Relaxed surfaces of La2B8O15 (P2/c)

Miller indices refer to the conventional cell with roughly a = 9.3 Å, b = 4.3 Å, c = 12.6 Å, beta = 116.7°. A slab's termination, or an adsorbate's site, needn't be the most stable one. Unless it was free, the lattice is the bulk crystal's, which may come from another functional.

A (110) slab (48 B, 12 La and 90 O atoms), relaxed in r2SCAN:
150
Lattice="10.1251 0 0 5.0271 11.4313 0 0 0 26.7896" pbc="T T F"
O 2.865 6.016 7.797
O 6.077 10.987 7.831
O 11.458 7.786 7.947
O 11.86 10.14 8.001
B 11.143 9.046 8.325
La 9.935 1.329 8.353
O 2.874 3.736 8.428
O 7.826 9.504 8.432
B 3.437 4.98 8.463
B 12.808 7.297 8.495
O 3.762 8.21 8.465
B 6.521 9.887 8.45
O 8.863 3.561 8.636
O 7.548 0.964 8.765
O 8.581 7.24 8.784
O 5.237 1.543 8.948
B 12.425 10.882 9.064
B 6.522 1.795 9.192
La 10.27 5.743 9.229
B 8.606 8.581 9.197
O 4.51 5.173 9.339
O 10.08 9.227 9.266
B 4.209 9.154 9.4
O 5.7 9.195 9.396
O 13.811 10.518 9.384
B 2.538 3.07 9.66
O 11.199 3.097 9.747
O 2.997 1.734 9.868
B 8.38 3.666 9.926
O 12.432 6.961 9.905
B 4.314 1.247 9.995
O 6.861 2.847 10.06
La 6.487 6.684 10.171
B 10.289 10.308 10.339
O 11.625 10.795 10.294
O 9.247 11.268 10.29
O 8.136 4.987 10.413
O 8.214 8.632 10.641
O 10.442 1.051 10.708
O 2.984 4.008 10.838
B 4.213 4.871 10.755
B 10.528 2.488 10.882
O 3.885 8.516 10.898
O 9.151 2.961 10.984
B 13.214 7.233 11.033
B 5.984 3.039 11.321
La 6.991 10.866 11.283
O 5.024 1.909 11.351
O 5.382 4.328 11.398
O 4.038 6.18 11.434
O 9.853 7.107 11.531
O 11.172 5.225 11.622
B 9.168 8.364 11.696
O 10.108 9.549 11.686
La 8.236 0.501 11.9
B 2.02 4.169 11.98
O 11.317 2.885 12.133
O 6.044 8.448 12.059
B 4.653 8.939 12.14
O 12.221 7.396 12.231
B 10.99 6.534 12.275
O 4.77 10.348 12.312
O 6.918 2.82 12.432
O 7.022 6.412 12.51
O 3.465 0.811 12.73
B 4.81 1.231 12.665
O 5.849 0.184 12.839
La 8.654 4.769 12.882
B 10.726 10.139 12.903
B 6.951 7.747 12.984
O 8.341 8.426 12.984
O 12.099 9.693 13.13
O 2.787 4.35 13.151
O 3.948 8.358 13.294
B 12.618 8.364 13.31
O 9.445 2.288 13.496
B 10.9 2.283 13.48
O 10.606 6.297 13.639
O 1.294 0.954 13.66
O 5.052 2.221 13.805
B 6.442 2.9 13.806
B 2.667 0.508 13.887
La 4.739 5.878 13.907
O 7.544 10.463 13.95
B 8.583 9.416 14.125
O 9.928 9.836 14.06
O 6.371 4.235 14.279
O 6.475 7.827 14.357
O 8.623 0.299 14.477
B 2.403 4.113 14.514
B 8.74 1.708 14.65
O 11.297 3.25 14.558
O 7.349 2.198 14.731
O 12.201 7.762 14.657
B 11.373 6.478 14.809
La 5.157 10.146 14.889
O 3.285 1.097 15.103
B 4.225 2.283 15.094
O 12.346 5.421 15.168
O 3.54 3.54 15.259
O 9.355 4.467 15.356
O 8.011 6.319 15.392
O 8.369 8.738 15.439
B 7.409 7.607 15.468
La 11.429 11.212 15.507
B 10.304 3.413 15.757
O 4.242 7.685 15.805
O 9.508 2.131 15.891
B 12.99 8.158 15.908
B 9.18 5.775 16.035
O 10.408 6.639 15.952
O 5.179 2.015 16.149
O 13.076 9.595 16.082
O 5.257 5.66 16.377
B 3.103 0.339 16.45
O 9.173 10.81 16.499
O 6.795 11.283 16.495
La 6.906 3.963 16.619
O 6.532 7.8 16.73
B 9.079 9.4 16.795
O 11.086 3.686 16.884
B 5.013 6.981 16.863
O 10.396 8.913 16.921
O 12.319 7.549 17.042
B 10.854 7.577 17.13
O 9.707 0.128 17.405
O 7.693 1.451 17.393
B 9.184 1.493 17.39
O 3.313 1.42 17.523
O 8.883 5.474 17.451
B 4.787 2.066 17.592
La 3.123 4.904 17.561
B 6.871 8.852 17.597
B 5.995 11.196 17.726
O 8.156 9.104 17.841
O 4.811 3.406 18.006
O 5.845 9.683 18.024
O 4.53 7.086 18.153
B 6.872 0.76 18.339
O 9.631 2.437 18.324
B 10.71 3.35 18.295
B 9.956 5.667 18.327
O 5.566 1.143 18.357
O 10.518 6.91 18.361
La 13.583 9.318 18.436
B 2.25 1.601 18.465
O 1.533 0.507 18.789
O 1.935 2.861 18.842
O 10.528 4.631 18.993
O 12.343 11.091 18.958

A (010) slab (48 B, 12 La and 90 O atoms), relaxed in r2SCAN:
150
Lattice="9.2035 0 0 3.595 11.1897 0 0 0 27.2793" pbc="T T F"
O 11.024 7.277 7.738
O 6.355 8.022 7.696
O 3.639 8.763 7.696
O 8.173 9.508 7.738
B 7.714 8.194 7.901
B 11.484 8.59 7.901
O 5.812 0.41 8.036
O 9.79 5.185 8.036
O 8.542 7.116 8.086
O 10.656 9.668 8.086
O 9.222 0.888 8.356
B 9.029 2.177 8.437
O 7.801 2.797 8.373
B 6.574 3.417 8.437
O 6.38 4.707 8.356
B 9.883 6.686 8.37
B 9.315 10.098 8.37
B 4.927 1.284 8.482
B 1.472 4.311 8.482
La 4.644 6.586 8.491
La 5.35 10.198 8.491
O 3.619 1.062 8.807
O 5.401 2.601 8.841
O 0.998 2.994 8.841
O 2.78 4.533 8.807
O 10.039 6.659 9.885
O 9.159 10.125 9.885
O 11.785 8.26 10.089
O 4.997 8.392 10.143
O 7.413 8.525 10.089
B 3.316 0.973 10.258
B 3.083 4.622 10.258
La 7.541 0.286 10.35
B 1.302 2.618 10.419
B 5.097 2.977 10.419
La 8.062 5.309 10.35
O 1.991 1.418 10.54
O 4.408 4.176 10.54
O 6.166 6.49 10.473
O 3.829 10.295 10.473
B 11.205 7.067 10.594
B 7.993 9.717 10.594
O 3.076 6.022 10.663
B 6.289 7.907 10.713
B 3.705 8.877 10.713
O 6.918 10.763 10.663
O 9.17 2.619 10.935
O 6.432 2.976 10.935
O 4.407 1.771 10.962
O 1.992 3.824 10.962
O 10.82 7.355 12.106
O 8.377 9.429 12.106
O 6.353 8.188 12.158
O 3.641 8.597 12.158
O 5.868 0.426 12.33
O 9.735 5.169 12.33
B 4.788 1.402 12.417
B 9.012 2.263 12.353
B 6.591 3.332 12.353
B 1.611 4.192 12.417
O 8.392 7.002 12.518
O 10.806 9.782 12.518
O 9.021 0.87 12.576
O 6.582 4.724 12.576
La 4.77 6.193 12.691
B 7.686 8.236 12.735
B 11.512 8.548 12.735
La 5.224 10.591 12.691
B 9.765 6.577 12.793
B 9.432 10.207 12.793
O 7.801 2.797 12.916
O 3.601 1.003 13.062
O 5.34 2.644 13.064
O 1.06 2.951 13.064
O 2.798 4.592 13.062
O 10 6.598 14.218
O 11.739 8.239 14.215
O 7.459 8.545 14.215
O 9.197 10.187 14.218
O 4.997 8.392 14.364
B 3.366 0.982 14.486
B 1.287 2.642 14.544
B 5.113 2.953 14.544
B 3.033 4.612 14.486
La 7.575 0.598 14.588
La 8.028 4.996 14.588
O 6.217 6.465 14.703
O 3.777 10.319 14.703
O 1.992 1.408 14.761
O 4.407 4.187 14.761
O 3.063 6.021 14.949
B 11.188 6.997 14.862
B 6.208 7.858 14.926
B 3.787 8.927 14.926
B 8.01 9.787 14.862
O 6.931 10.764 14.949
O 9.158 2.593 15.121
O 6.445 3.002 15.121
O 4.421 1.761 15.174
O 1.978 3.834 15.174
O 10.806 7.366 16.317
O 6.366 8.214 16.344
O 3.628 8.571 16.344
O 8.391 9.418 16.317
O 5.881 0.427 16.616
B 9.093 2.312 16.567
B 6.51 3.282 16.567
O 9.722 5.168 16.616
B 4.805 1.472 16.685
B 1.594 4.123 16.685
O 8.39 7.013 16.739
O 10.808 9.771 16.739
O 8.97 0.895 16.806
O 6.633 4.7 16.806
La 4.737 5.881 16.929
B 7.702 8.213 16.86
B 11.496 8.572 16.86
La 5.257 10.904 16.929
B 9.716 6.568 17.022
B 9.482 10.217 17.022
O 7.801 2.797 17.137
O 5.386 2.665 17.19
O 1.013 2.93 17.19
O 3.64 1.065 17.394
O 2.76 4.53 17.394
O 11.8 8.196 18.438
O 7.397 8.589 18.438
O 10.019 6.657 18.472
O 9.179 10.128 18.472
La 7.449 0.992 18.788
La 8.154 4.603 18.788
B 11.326 6.879 18.797
B 6.225 7.772 18.843
B 3.769 9.012 18.843
B 7.872 9.905 18.797
B 3.484 1.092 18.91
B 2.915 4.503 18.91
O 6.418 6.483 18.923
O 4.997 8.392 18.906
O 3.576 10.302 18.923
O 2.142 1.521 19.193
O 4.257 4.073 19.193
O 3.008 6.005 19.244
O 6.986 10.78 19.244
B 1.315 2.599 19.379
B 5.085 2.995 19.379
O 4.625 1.682 19.542
O 1.774 3.913 19.542
O 9.159 2.427 19.584
O 6.444 3.168 19.584

A (10-1) slab (32 B, 8 La and 60 O atoms), relaxed in r2SCAN:
100
Lattice="4.2207 0 0 0 11.753 0 0 0 32.9691" pbc="T T F"
O 1.843 7.888 7.998
O 3.944 8.892 7.994
O 1.056 0.545 8.16
B 3.177 7.804 8.32
B 1.031 8.89 8.423
O 2.543 2.33 8.587
B 1.368 1.728 8.761
O 3.657 6.709 8.941
O 0.965 4.939 8.993
O 1.402 9.843 9.313
La 3.318 0.02 9.354
B 0.652 6.156 9.425
O 0.601 1.977 9.935
La 3.05 4.143 10.127
O 1.235 6.638 10.56
B 0.973 9.883 10.754
O 3.766 9.721 10.871
O 1.372 11.195 11.15
O 2.613 1.883 11.308
B 1.176 2.247 11.284
O 1.647 8.796 11.482
O 0.964 3.599 11.567
B 0.999 7.444 11.701
B 3.104 8.984 11.9
O 3.761 7.644 12.016
O 0.514 1.327 12.294
O 3.216 5.256 12.368
B 1.234 0.013 12.487
B 3.251 1.564 12.58
B 3.027 6.537 12.895
O 1.624 6.955 12.904
O 2.657 0.249 12.982
O 3.015 9.552 13.23
O 0.585 11.027 13.484
O 3.058 2.582 13.556
La 0.97 4.499 13.717
B 3.388 10.894 13.698
O 3.581 6.583 14.248
La 1.031 8.864 14.803
B 3.334 2.532 14.993
O 3.084 10.834 15.109
O 0.531 2.405 15.206
O 2.892 3.852 15.436
O 1.603 6.394 15.616
B 3.022 6.75 15.582
O 2.619 1.41 15.705
O 3.208 8.109 15.984
B 3.247 0.102 16.1
B 1.193 1.677 16.214
O 0.497 0.345 16.413
O 3.723 5.778 16.556
B 3.028 4.446 16.755
B 0.973 6.021 16.869
O 1.013 9.767 16.985
O 1.602 4.713 17.264
B 1.198 11.126 17.387
O 2.618 11.481 17.353
O 1.329 2.271 17.533
O 3.69 3.718 17.763
O 1.137 7.042 17.86
B 0.887 3.591 17.976
La 3.189 9.011 18.166
O 0.639 11.293 18.722
La 3.251 1.623 19.252
B 0.833 6.982 19.271
O 1.163 3.541 19.413
O 3.636 6.849 19.485
O 1.206 8.324 19.739
O 1.564 5.873 19.987
O 2.597 10.921 20.065
B 1.194 11.339 20.074
B 0.97 4.559 20.389
B 2.986 6.109 20.482
O 1.005 0.867 20.601
O 3.707 4.796 20.675
O 0.46 10.232 20.953
B 1.117 8.892 21.069
B 3.222 10.432 21.268
O 3.256 2.524 21.402
O 2.573 9.08 21.488
B 3.045 3.875 21.685
O 1.608 4.239 21.661
O 2.849 6.681 21.819
O 0.455 8.155 22.098
B 3.248 7.992 22.215
O 2.985 11.238 22.409
La 1.171 1.98 22.842
O 3.619 4.146 23.034
B 3.569 11.72 23.545
La 0.902 6.103 23.615
O 2.819 8.032 23.656
O 3.256 1.183 23.977
O 0.564 11.167 24.029
B 2.853 4.395 24.208
O 1.677 3.792 24.382
B 3.189 8.985 24.546
B 1.044 10.072 24.649
O 3.165 5.578 24.809
O 0.277 8.984 24.975
O 2.378 9.988 24.971

A (100) slab (32 B, 8 La and 60 O atoms), relaxed in r2SCAN with the first 50 atoms held:
100
Lattice="4.2207 0 0 0 12.5166 0 0 0 31.6693" pbc="T T F"
O 2.622 2.363 12.078
La 3.233 5.005 12.056
O 1.599 8.621 12.078
La 0.987 11.264 12.056
B 1.208 2.115 12.363
B 3.013 8.373 12.363
O 1.018 0.869 13.002
O 3.203 7.128 13.002
O 0.647 3.129 13.245
O 3.574 9.387 13.245
O 1.018 5.389 13.488
O 3.203 11.647 13.488
B 1.208 4.144 14.127
B 3.013 10.402 14.127
La 3.233 1.253 14.433
O 2.622 3.895 14.412
La 0.987 7.511 14.433
O 1.599 10.154 14.412
O 0.5 4.086 15.512
O 3.72 10.344 15.512
B 3.248 4.494 15.58
O 3.067 5.91 15.622
B 0.973 10.752 15.58
O 1.154 12.168 15.622
O 1.302 1.897 16.048
O 2.919 8.156 16.048
B 1.192 3.255 16.575
B 3.029 9.513 16.575
B 0.878 0.625 16.665
B 3.342 6.884 16.665
O 2.626 3.776 16.754
O 1.594 10.035 16.754
O 3.682 0.69 16.909
O 0.539 6.949 16.909
O 0.539 3.434 17.808
O 3.682 9.692 17.808
O 1.594 0.348 17.963
O 2.626 6.606 17.963
B 3.029 0.869 18.142
B 3.342 3.499 18.052
B 1.192 7.127 18.142
B 0.878 9.757 18.052
O 2.919 2.227 18.669
O 1.302 8.485 18.669
O 3.067 4.472 19.095
B 3.248 5.888 19.137
O 1.154 10.73 19.095
B 0.973 12.146 19.137
O 3.72 0.038 19.205
O 0.5 6.297 19.205
O 2.899 4.085 7.926
O 1.322 10.343 7.926
O 1.482 5.888 8.52
O 2.738 12.147 8.52
B 2.683 5.27 8.598
B 1.537 11.528 8.598
O 0.506 2.77 8.692
B 3.432 3.101 8.683
O 3.714 9.028 8.692
B 0.789 9.36 8.683
O 3.568 5.694 9.574
O 0.653 11.953 9.574
O 2.633 2.521 9.726
B 0.792 5.686 9.741
O 1.588 8.78 9.726
B 3.428 11.944 9.741
B 1.162 2.996 9.916
B 3.059 9.254 9.916
O 1.184 4.354 10.433
O 3.037 10.612 10.433
O 3.104 0.352 10.854
B 3.27 1.743 10.929
O 1.117 6.61 10.854
B 0.951 8.001 10.929
O 0.511 2.156 10.99
O 3.71 8.414 10.99
La 0.972 2.772 20.215
La 3.249 9.03 20.215
O 1.613 0.193 20.333
O 2.608 6.452 20.333
B 1.197 6.176 20.633
B 3.024 12.434 20.633
O 0.974 4.878 21.125
O 3.247 11.136 21.125
O 3.08 3.088 21.505
O 1.141 9.346 21.505
O 3.57 0.803 21.665
O 0.651 7.061 21.665
B 3.04 1.957 22.437
B 1.181 8.215 22.437
La 3.242 5.108 22.627
La 0.978 11.366 22.627
O 1.664 1.682 22.859
O 2.557 7.94 22.859
B 0.883 2.686 23.457
B 3.337 8.944 23.457
O 3.794 2.292 23.638
O 1.252 3.975 23.635
O 0.426 8.551 23.638
O 2.968 10.233 23.635
